Relaxed point defects in SrNb2O4 (Pmmn)

Each is one defect in a periodic cell, named by the atoms that it adds and removes. Nearby atoms may have rearranged, and its site needn't be the most stable one. Unless it was free, the lattice is the bulk crystal's, which may come from another functional.

O in place of one Nb atom (Nb31O65Sr16, charge -5), loosely relaxed in r2SCAN:
112
Lattice="-5.8791 0 10.178 -5.8791 0 -10.178 0 -12.5471 0" pbc="T T T"
Nb -6.033 -9.41 -8.298
O -7.229 -4.425 -7.737
O -7.229 -1.849 -7.736
O -5.066 -11.002 -7.156
O -5.068 -7.819 -7.155
Nb -5.731 -3.137 -6.887
Sr -7.116 -12.533 -6.263
Sr -7.11 -6.29 -6.266
Nb -7.541 -9.412 -5.865
Nb -4.61 -9.411 -5.843
O -8.693 -4.489 -5.165
O -5.746 -4.471 -5.167
O -8.693 -1.786 -5.165
O -5.746 -1.804 -5.166
O -3.047 -10.773 -5.027
O -3.047 -8.05 -5.026
O -6.09 -10.764 -4.899
O -6.091 -8.059 -4.897
Nb -7.227 -3.138 -4.323
Nb -4.29 -3.137 -4.306
Sr -4.455 -12.451 -4.081
Sr -4.456 -6.372 -4.081
Nb -8.958 -9.412 -3.373
Nb -6.031 -9.412 -3.313
Nb -3.046 -9.412 -3.326
O -7.213 -4.434 -2.656
O -7.214 -1.842 -2.655
O -7.47 -10.729 -2.593
O -7.47 -8.095 -2.592
O -10.148 -4.438 -2.611
O -4.285 -4.441 -2.605
O -10.147 -1.838 -2.61
O -4.285 -1.834 -2.605
O -4.526 -10.73 -2.459
O -1.59 -10.724 -2.471
O -4.526 -8.094 -2.459
O -1.591 -8.098 -2.471
Nb -8.694 -3.139 -1.768
Nb -5.747 -3.138 -1.775
Nb -2.819 -3.137 -1.767
Sr -7.319 -6.245 -1.113
Sr -7.321 -0.031 -1.111
Sr -1.266 -6.245 -0.905
Sr -1.265 -0.03 -0.905
Nb -10.315 -9.412 -0.798
Nb -7.468 -9.413 -0.846
Nb -4.525 -9.412 -0.803
Nb -1.549 -9.411 -0.764
O -8.864 -10.927 -0.429
O -8.864 -7.896 -0.427
O -8.682 -4.456 -0.058
O -5.757 -4.476 -0.068
O -2.833 -4.484 -0.056
O -11.625 -4.434 -0.071
O -11.624 -1.841 -0.071
O -8.682 -1.822 -0.059
O -5.757 -1.8 -0.068
O -2.833 -1.79 -0.056
O -5.992 -10.776 0.022
O -3.024 -10.766 0.035
O -3.024 -8.057 0.035
O -5.992 -8.047 0.022
O -0.113 -10.736 0.084
O -0.113 -8.086 0.083
Nb -10.155 -3.138 0.78
Nb -7.229 -3.138 0.794
Nb -4.286 -3.137 0.782
Nb -1.338 -3.137 0.777
Sr -4.459 -12.452 1.002
Sr -4.459 -6.37 1.003
O -10.026 -9.41 1.221
Sr -9.449 -11.856 1.576
Sr -9.453 -6.966 1.581
Nb -6.147 -9.412 1.728
Nb -3.13 -9.412 1.744
O -7.225 -4.459 2.482
O -10.149 -4.447 2.467
O -4.289 -4.44 2.484
O -10.148 -1.827 2.467
O -7.224 -1.816 2.482
O -4.288 -1.835 2.484
O -7.459 -10.849 2.608
O -4.598 -10.724 2.599
O -1.738 -10.687 2.581
O -4.598 -8.1 2.599
O -1.739 -8.136 2.582
O -7.458 -7.973 2.608
Nb -8.712 -3.137 3.317
Nb -5.75 -3.138 3.323
Nb -2.823 -3.138 3.312
Nb -7.549 -9.411 4.221
Sr -7.27 -6.245 4.191
Sr -7.267 -0.03 4.189
Nb -4.582 -9.412 4.258
O -5.744 -4.477 5.038
O -5.743 -1.799 5.039
O -3.075 -10.768 5.094
O -3.075 -8.056 5.094
O -8.728 -4.477 5.05
O -8.727 -1.798 5.05
O -6.003 -10.771 5.151
O -6.003 -8.051 5.151
Nb -7.229 -3.137 5.894
Nb -4.272 -3.138 5.865
Sr -4.355 -12.469 6.103
Sr -4.353 -6.354 6.101
Nb -6.033 -9.411 6.832
O -7.215 -4.454 7.565
O -7.214 -1.821 7.565
O -4.578 -10.698 7.658
O -4.577 -8.124 7.658
Nb -5.736 -3.137 8.413

O in place of one Nb atom (Nb31O65Sr16, charge -2, atomic moments summing to 0.8 μB), loosely relaxed in r2SCAN:
112
Lattice="-5.8791 0 10.178 -5.8791 0 -10.178 0 -12.5471 0" pbc="T T T"
O -5.319 -3.14 -8.675
Nb -5.896 -9.412 -8.512
O -4.434 -10.721 -7.675
O -4.434 -8.102 -7.674
O -7.277 -4.457 -7.67
O -7.275 -1.82 -7.67
O -4.201 -4.683 -7.054
O -4.202 -1.594 -7.055
Nb -5.702 -3.139 -6.754
Sr -7.309 -6.217 -6.114
Sr -7.309 -0.059 -6.114
Nb -7.36 -9.412 -5.96
Nb -4.426 -9.412 -5.996
O -5.897 -10.754 -5.114
O -5.896 -8.069 -5.114
O -8.781 -4.481 -5.104
O -8.78 -1.795 -5.104
O -5.864 -4.462 -5.011
O -5.864 -1.815 -5.011
Sr -4.406 -12.513 -4.153
Sr -4.405 -6.31 -4.154
Nb -7.318 -3.138 -4.228
Nb -4.373 -3.138 -4.164
Nb -8.822 -9.412 -3.399
Nb -5.902 -9.412 -3.404
Nb -2.951 -9.412 -3.417
O -7.363 -10.721 -2.57
O -4.423 -10.721 -2.55
O -7.363 -8.102 -2.57
O -4.422 -8.102 -2.55
O -7.31 -4.431 -2.562
O -7.31 -1.845 -2.562
O -4.378 -4.478 -2.509
O -10.231 -4.426 -2.531
O -10.231 -1.85 -2.531
O -4.378 -1.798 -2.509
Nb -8.743 -3.138 -1.677
Nb -5.825 -3.138 -1.695
Nb -2.932 -3.138 -1.699
Sr -1.567 -6.262 -1.092
Sr -1.566 -0.015 -1.091
Sr -7.362 -6.244 -0.992
Sr -7.361 -0.032 -0.993
Nb -10.311 -9.412 -0.862
Nb -7.372 -9.412 -0.865
Nb -4.427 -9.412 -0.877
Nb -1.482 -9.412 -0.873
O -8.68 -4.454 -0.063
O -8.68 -1.822 -0.062
O -5.895 -10.756 -0.016
O -8.836 -10.745 -0.025
O -2.958 -10.748 -0.018
O -0.032 -10.747 -0.031
O -8.836 -8.079 -0.025
O -5.894 -8.067 -0.016
O -2.957 -8.076 -0.018
O -0.032 -8.076 -0.031
O -5.828 -4.476 0.009
O -2.915 -4.465 0.007
O -5.827 -1.8 0.009
O -2.914 -1.811 0.007
Nb -7.319 -3.138 0.815
Nb -1.331 -3.139 0.781
Nb -4.352 -3.138 0.853
Sr -4.397 -12.503 1.001
Sr -4.397 -6.32 1.001
Sr -10.406 -5.749 1.089
Sr -10.405 -0.526 1.089
Nb -8.846 -9.412 1.669
Nb -5.908 -9.412 1.689
Nb -2.945 -9.412 1.692
O -7.363 -10.717 2.517
O -1.491 -10.719 2.524
O -7.363 -8.106 2.517
O -1.491 -8.104 2.524
O -7.323 -4.41 2.501
O -4.343 -4.444 2.542
O -7.323 -1.865 2.501
O -4.343 -1.831 2.542
O -4.426 -10.714 2.556
O -4.426 -8.109 2.556
Nb -5.818 -3.138 3.359
Nb -2.858 -3.138 3.356
Nb -8.813 -3.138 3.5
Sr -7.413 -6.211 4.03
Sr -7.411 -0.064 4.031
Nb -7.364 -9.412 4.211
Nb -4.423 -9.412 4.219
O -8.826 -10.754 5.053
O -5.902 -10.764 5.061
O -2.943 -10.76 5.067
O -8.826 -8.069 5.053
O -5.901 -8.059 5.061
O -2.943 -8.063 5.067
O -5.818 -4.485 5.059
O -5.817 -1.79 5.06
O -8.726 -4.453 5.225
O -8.726 -1.822 5.224
Nb -7.278 -3.138 5.944
Nb -4.353 -3.138 5.931
Sr -4.408 -12.505 6.085
Sr -4.409 -6.318 6.085
Nb -5.902 -9.412 6.767
O -7.366 -10.708 7.581
O -4.426 -10.708 7.633
O -7.365 -8.116 7.581
O -4.425 -8.116 7.633
O -7.342 -4.424 7.563
O -7.342 -1.852 7.564
Nb -5.899 -3.138 8.437
O -6.053 -4.574 9.864
O -6.052 -1.703 9.865

O in place of one Nb atom (Nb31O65Sr16, charge -4, atomic moments summing to 0.8 μB), loosely relaxed in r2SCAN:
112
Lattice="-5.8791 0 10.178 -5.8791 0 -10.178 0 -12.5471 0" pbc="T T T"
O -5.313 -3.14 -8.666
Nb -5.895 -9.412 -8.515
O -4.435 -10.715 -7.675
O -4.435 -8.108 -7.675
O -7.269 -4.462 -7.677
O -7.267 -1.815 -7.677
O -4.23 -4.726 -7.011
O -4.233 -1.551 -7.012
Nb -5.674 -3.139 -6.739
Sr -7.28 -6.196 -6.121
Sr -7.279 -0.081 -6.122
Nb -7.36 -9.412 -5.964
Nb -4.428 -9.412 -5.997
O -5.896 -10.753 -5.114
O -5.896 -8.07 -5.114
O -8.771 -4.492 -5.117
O -8.771 -1.784 -5.117
O -5.867 -4.465 -4.991
O -5.867 -1.812 -4.991
Sr -4.405 -12.537 -4.152
Sr -4.404 -6.286 -4.152
Nb -7.32 -3.138 -4.213
Nb -4.366 -3.138 -4.162
Nb -8.823 -9.411 -3.402
Nb -5.9 -9.411 -3.404
Nb -2.954 -9.412 -3.416
O -7.364 -10.719 -2.572
O -4.423 -10.722 -2.551
O -7.364 -8.103 -2.572
O -4.423 -8.101 -2.551
O -10.237 -4.447 -2.58
O -7.312 -4.447 -2.565
O -10.236 -1.829 -2.58
O -7.311 -1.83 -2.565
O -4.382 -4.48 -2.501
O -4.382 -1.796 -2.501
Nb -8.795 -3.138 -1.669
Nb -5.844 -3.138 -1.681
Nb -2.927 -3.138 -1.701
Sr -1.569 -6.244 -1.094
Sr -1.568 -0.032 -1.093
Sr -7.367 -6.216 -0.988
Sr -7.367 -0.06 -0.989
Nb -10.311 -9.411 -0.866
Nb -7.374 -9.411 -0.868
Nb -4.429 -9.411 -0.877
Nb -1.483 -9.412 -0.875
O -0.196 -4.593 -0.294
O -0.196 -1.684 -0.293
O -8.696 -4.494 -0.068
O -8.696 -1.782 -0.068
O -5.896 -10.753 -0.016
O -8.835 -10.737 -0.029
O -2.961 -10.747 -0.018
O -0.034 -10.74 -0.036
O -8.835 -8.086 -0.029
O -5.895 -8.07 -0.016
O -2.961 -8.077 -0.018
O -0.034 -8.083 -0.036
O -5.833 -4.499 0.013
O -2.924 -4.472 0.003
O -5.833 -1.778 0.012
O -2.924 -1.804 0.004
Nb -4.366 -3.138 0.846
Nb -1.327 -3.139 0.768
Nb -7.371 -3.138 0.859
Sr -4.404 -12.524 0.998
Sr -4.403 -6.299 0.998
Sr -10.395 -5.651 1.103
Sr -10.394 -0.625 1.102
Nb -8.848 -9.411 1.667
Nb -5.909 -9.412 1.689
Nb -2.947 -9.412 1.69
O -7.366 -10.717 2.518
O -1.492 -10.719 2.522
O -7.365 -8.106 2.518
O -1.492 -8.104 2.522
O -7.267 -4.434 2.522
O -4.325 -4.45 2.539
O -7.267 -1.841 2.522
O -4.324 -1.826 2.539
O -4.427 -10.715 2.553
O -4.427 -8.108 2.553
Nb -2.844 -3.138 3.348
Nb -5.799 -3.138 3.363
Nb -8.759 -3.138 3.466
Sr -7.434 -6.188 4.043
Sr -7.432 -0.087 4.044
Nb -7.366 -9.411 4.209
Nb -4.423 -9.412 4.217
O -5.903 -10.761 5.058
O -2.939 -10.76 5.061
O -8.831 -10.749 5.055
O -8.83 -8.074 5.055
O -5.902 -8.062 5.058
O -2.939 -8.064 5.061
O -5.818 -4.5 5.059
O -5.817 -1.776 5.059
O -8.728 -4.477 5.238
O -8.728 -1.798 5.237
Nb -7.289 -3.138 5.948
Nb -4.35 -3.138 5.91
Sr -4.405 -12.519 6.066
Sr -4.406 -6.304 6.065
Nb -5.901 -9.412 6.765
O -7.366 -10.706 7.579
O -4.426 -10.709 7.625
O -7.366 -8.117 7.579
O -4.426 -8.114 7.625
O -7.345 -4.441 7.561
O -7.345 -1.834 7.561
Nb -5.849 -3.138 8.427
